Relaxed surfaces of CSiN3Ga3 (P3m1)

Miller indices refer to the conventional cell with roughly a = 3.1 Å, c = 10.3 Å. A slab's termination, or an adsorbate's site, needn't be the most stable one. Unless it was free, the lattice is the bulk crystal's, which may come from another functional.

A (10-10) slab (4 C, 12 Ga, 12 N and 4 Si atoms), relaxed in r2SCAN with the first 16 atoms held:
32
Lattice="3.1474 0 0 0 10.3164 0 0 0 23.0257" pbc="T T F"
C 1.574 0.013 9.696
Ga 1.574 3.054 9.696
N 1.574 4.975 9.696
Ga 1.574 8.292 9.696
Si 0 0.547 10.604
N 0 2.363 10.604
Ga 0 5.666 10.604
N 0 7.587 10.604
C 0 0.013 12.421
Ga 0 3.054 12.421
N 0 4.975 12.421
Ga 0 8.292 12.421
Si 1.574 0.547 13.33
N 1.574 2.363 13.33
Ga 1.574 5.666 13.33
N 1.574 7.587 13.33
N 0 4.911 6.963
Ga 0 3.112 7.13
C 0 10.314 7.073
Ga 0 8.435 7.164
Ga 1.574 5.605 7.725
Si 1.574 0.512 7.818
N 1.574 7.541 7.82
N 1.574 2.327 7.866
Ga 1.574 3.036 15.228
N 1.574 4.945 15.244
Ga 1.574 8.224 15.233
C 1.574 10.254 15.177
Si 0 0.671 15.717
Ga 0 5.814 15.86
N 0 2.303 15.996
N 0 7.595 16.078

A (11-20) slab (7 C, 21 Ga, 21 N and 7 Si atoms), relaxed in r2SCAN:
56
Lattice="5.4514 0 0 0 10.3164 0 0 0 23.3822" pbc="T T F"
N 5.434 4.92 6.91
N 1.817 7.563 6.931
N 1.818 2.29 7.006
C 0.006 10.297 7.036
Ga 0.149 3.115 7.091
Ga 1.623 5.767 7.121
Ga 0.174 8.409 7.144
Si 1.612 0.647 7.298
Si 4.549 0.543 8.527
N 4.55 2.355 8.529
Ga 2.754 3.05 8.49
N 2.716 4.967 8.5
Ga 4.526 5.639 8.454
N 4.547 7.562 8.503
Ga 2.743 8.264 8.475
C 2.755 10.294 8.571
C 5.447 0.013 10.131
Si 1.812 0.543 10.148
N 1.834 2.359 10.112
Ga 0.012 3.055 10.121
N 5.436 4.978 10.097
Ga 1.81 5.661 10.117
N 1.829 7.582 10.104
Ga 0.005 8.283 10.119
C 2.737 0.002 11.691
Si 4.549 0.544 11.691
N 4.55 2.362 11.691
Ga 2.731 3.048 11.691
N 2.721 4.971 11.691
Ga 4.545 5.655 11.691
N 4.546 7.578 11.691
Ga 2.725 8.278 11.691
Si 1.812 0.543 13.235
C 5.447 0.013 13.251
N 1.834 2.359 13.27
Ga 0.012 3.055 13.261
N 5.436 4.978 13.285
Ga 1.81 5.661 13.266
N 1.829 7.582 13.278
Ga 0.005 8.283 13.263
C 2.755 10.294 14.811
Si 4.549 0.543 14.856
N 4.55 2.355 14.854
Ga 2.754 3.05 14.893
N 2.716 4.967 14.882
Ga 4.526 5.639 14.928
N 4.547 7.562 14.879
Ga 2.743 8.264 14.907
Si 1.612 0.647 16.084
Ga 0.174 8.409 16.238
Ga 0.149 3.115 16.291
Ga 1.623 5.767 16.261
C 0.006 10.297 16.346
N 1.818 2.29 16.376
N 5.434 4.92 16.472
N 1.817 7.563 16.452

A (11-21) slab (14 C, 42 Ga, 42 N and 14 Si atoms), relaxed in r2SCAN with the first 44 atoms held:
112
Lattice="10.7858 0 0 -2.7553 10.549 0 0 0 24.8299" pbc="T T F"
N 0.882 3.987 10.436
N -0.495 9.261 10.436
Ga 2.462 0.643 10.54
Ga 1.084 5.918 10.54
N 4.3 1.123 10.83
N 2.922 6.398 10.83
Ga 4.042 4.812 10.934
Ga 2.664 10.086 10.934
N 7.257 0.017 11.224
N 5.879 5.292 11.224
Ga 7.472 1.952 11.33
Ga 6.094 7.226 11.33
C 9.421 2.461 11.637
C 8.043 7.735 11.637
Si 10.391 0.836 11.718
Si 9.013 6.11 11.718
N 1.341 1.289 11.991
N -0.036 6.564 11.991
Ga 1.543 3.22 12.096
Ga 0.166 8.495 12.096
N 3.381 3.7 12.385
N 2.004 8.975 12.385
Ga 4.501 2.115 12.49
Ga 3.124 7.389 12.49
N 6.338 2.595 12.779
N 4.961 7.869 12.779
Ga 6.553 4.529 12.886
Ga 5.176 9.803 12.886
C 8.502 5.038 13.193
C 7.125 10.312 13.193
Si 9.472 3.413 13.273
Si 8.095 8.688 13.273
N 0.423 3.867 13.547
N -0.955 9.141 13.547
Ga 2.003 0.523 13.651
Ga 0.625 5.798 13.651
N 3.84 1.003 13.941
N 2.463 6.278 13.941
Ga 3.583 4.692 14.045
Ga 2.205 9.967 14.045
N 5.42 5.172 14.335
N 4.042 10.446 14.335
Ga 7.013 1.832 14.441
Ga 5.635 7.106 14.441
C 0.619 0.171 7.007
N 0.111 9.102 7.235
Ga 2.703 0.564 7.346
Si -1.587 9.101 7.318
N 1.139 4.221 7.375
N 4.501 1.171 7.642
Si -0.522 4.073 7.57
Ga 1.681 5.99 7.587
N 3.398 6.549 7.657
Ga 4.554 5.132 7.993
Ga 3.024 10.422 7.96
N 7.6 0.144 8.088
N 6.357 5.408 8.065
Ga 7.972 1.913 8.416
Ga 6.653 7.202 8.396
C 9.821 2.585 8.54
C 8.519 7.791 8.487
Si 0.149 0.971 8.556
Si -1.264 6.189 8.684
Ga 2.004 3.354 8.918
N 0.429 6.683 8.889
Ga 0.674 8.616 8.939
N 1.796 1.497 8.982
Ga 4.85 2.19 9.244
N 3.832 3.85 9.209
Ga 3.586 7.524 9.319
N 2.487 9.087 9.262
N 6.725 2.709 9.613
N 5.431 7.994 9.618
Ga 6.986 4.62 9.73
Ga 5.617 9.932 9.703
C 7.567 10.44 10.046
C 8.94 5.14 10.106
Si -0.847 3.536 10.234
Si -2.222 8.832 10.186
C 8.944 2.378 14.603
C 7.58 7.535 14.699
Si 9.895 0.819 14.789
Si 8.56 5.872 14.861
N 0.845 1.154 15.12
N -0.51 6.421 15.118
Ga 1.105 3.095 15.294
Ga -0.363 8.331 15.257
N 1.479 8.833 15.514
N 2.955 3.598 15.568
Ga 3.995 1.975 15.702
Ga 2.622 7.277 15.68
N 4.509 7.774 15.915
N 5.859 2.421 15.99
Ga 6.174 4.365 16.08
Ga 4.631 9.677 16.136
C 8.079 4.8 16.238
Si 9.11 3.264 16.287
C 8.951 0.389 16.409
Si 7.736 8.053 16.453
Ga 1.557 0.208 16.631
Ga 0.291 5.498 16.641
N -0.038 3.691 16.657
N -1.624 8.937 16.679
Ga 3.286 4.875 17.018
Ga 1.706 10 17.031
N 3.217 0.818 17.06
C 8.626 1.551 17.073
N 1.952 6.16 17.081
Ga 5.614 6.92 17.269
Ga 6.703 1.426 17.447
N 5.052 5.163 17.459
N 3.417 10.194 17.544

A (10-11) slab (8 C, 24 Ga, 24 N and 8 Si atoms), relaxed in r2SCAN with the first 24 atoms held:
64
Lattice="6.2948 0 0 1.5737 10.6704 0 0 0 24.4812" pbc="T T F"
N 3.147 1.356 10.307
N 6.295 1.356 10.307
Ga 1.574 7.321 10.943
Ga 4.721 7.321 10.943
Ga 3.147 4.55 11.151
Ga 6.295 4.55 11.151
C 1.574 9.291 11.464
C 4.721 9.291 11.464
N 3.147 6.407 11.642
N 6.295 6.407 11.642
Ga 3.147 1.56 12.241
Ga 6.295 1.56 12.241
Si 3.147 9.575 12.479
Si 6.295 9.575 12.479
N 3.147 3.418 12.731
N 6.295 3.418 12.731
N 1.574 0.66 12.942
N 4.721 0.66 12.942
Ga 3.147 6.624 13.579
Ga 6.295 6.624 13.579
Ga 1.574 3.854 13.786
Ga 4.721 3.854 13.786
C 3.147 8.594 14.099
C 6.295 8.594 14.099
Ga 6.277 3.007 7.162
Si 4.319 0.434 7.437
N 6.297 4.777 7.418
N 3.151 5.744 7.406
Si 1.995 0.405 7.567
N 1.46 1.966 7.618
N 4.765 2.027 7.629
Ga 3.158 7.541 8.24
Ga 1.581 5.266 8.312
Ga 4.716 5.255 8.321
Ga 6.292 8.094 8.617
C 3.144 9.852 8.83
C 6.303 10.009 8.862
N 1.481 7.13 9.038
N 4.825 7.11 9.046
Ga 1.571 2.313 9.584
Ga 4.718 2.305 9.578
Si 1.596 10.288 9.863
Si 4.705 10.262 9.896
N 4.708 4.143 10.058
N 1.588 4.15 10.05
N 1.581 5.711 14.307
N 4.715 5.713 14.316
Ga 1.538 0.791 14.941
Ga 4.749 0.763 14.975
Si 1.642 8.939 15.106
Si 4.663 8.901 15.052
N 1.556 2.664 15.417
N 4.748 2.652 15.417
N 1.581 10.586 15.597
N 4.709 10.579 15.626
Ga 3.156 3.278 16.244
Ga 6.295 3.422 16.247
Ga 1.663 5.86 16.403
Ga 4.655 5.878 16.428
C 2.501 7.72 16.422
C 3.853 7.768 16.492
N 6.307 5.105 16.921
N 3.159 4.872 17.023
Ga 4.305 10.079 17.636
